Relaxed crystal structures

AgTeO3 (P21/m), relaxed in HSE06:
{"group": "P2_1/m", "cell": {"a": 5.52, "b": 7.411, "c": 6.983, "beta": 100.72}, "sites": [["Ag", "2a", 0, 0, 0], ["Ag", "2e", 0.4409, 0.25, 0.1878], ["Te", "2c", 0, 0, 0.5], ["Te", "2e", 0.5152, 0.25, 0.6808], ["O", "2e", 0.6493, 0.25, 0.9402], ["O", "2e", 0.9084, 0.25, 0.4389], ["O", "4f", 0.22, 0.0067, 0.3226], ["O", "4f", 0.2631, 0.0639, 0.714]]}

BaSiO3 (Pna21), relaxed in HSE06:
{"group": "Pna2_1", "cell": {"a": 12.587, "b": 5.62, "c": 4.581}, "sites": [["Ba", "4a", 0.358, 0.5652, 0.235], ["Si", "4a", 0.4272, 0.0538, 0.684], ["O", "4a", 0.5422, 0.9717, 0.8318], ["O", "4a", 0.4069, 0.3308, 0.7441], ["O", "4a", 0.3323, 0.8727, 0.7502]]}

MgSiO3 (C2/c), relaxed in HSE06:
{"group": "C2/c", "cell": {"a": 9.429, "b": 8.854, "c": 5.012, "beta": 103.14}, "sites": [["Mg", "4e", 0, 0.903, 0.25], ["Mg", "4e", 0, 0.2687, 0.25], ["Si", "8f", 0.2976, 0.0901, 0.2183], ["O", "8f", 0.1214, 0.0918, 0.1417], ["O", "8f", 0.3792, 0.2342, 0.3683], ["O", "8f", 0.3515, 0.0561, 0.9284]]}

AlBO3 (Pna21), relaxed in HSE06:
{"group": "Pna2_1", "cell": {"a": 4.96, "b": 8.906, "c": 4.502}, "sites": [["Al", "4a", 0.1344, 0.15, 0.29], ["B", "4a", 0.1852, 0.8227, 0.2944], ["O", "4a", 0.2241, 0.9713, 0.2166], ["O", "4a", 0.0983, 0.2235, 0.6575], ["O", "4a", 0.165, 0.7897, 0.6114]]}

BeSiO3 (P42/ncm), relaxed in HSE06:
{"group": "P4_2/ncm", "origin": 2, "cell": {"a": 3.91, "c": 11.266}, "sites": [["Be", "4b", 0.75, 0.25, 0.75], ["Si", "4e", 0.25, 0.25, 0.077], ["O", "4c", 0, 0, 0.5], ["O", "8i", 0.0238, 0.0238, 0.17]]}

BeSiO3 (Pbcm), relaxed in HSE06:
{"group": "Pbcm", "cell": {"a": 5.253, "b": 4.634, "c": 8.678}, "sites": [["Be", "4c", 0.4941, 0.25, 0], ["Si", "4d", 0.1782, 0.9404, 0.25], ["O", "4d", 0.907, 0.1054, 0.25], ["O", "8e", 0.3457, -0.0015, 0.0966]]}
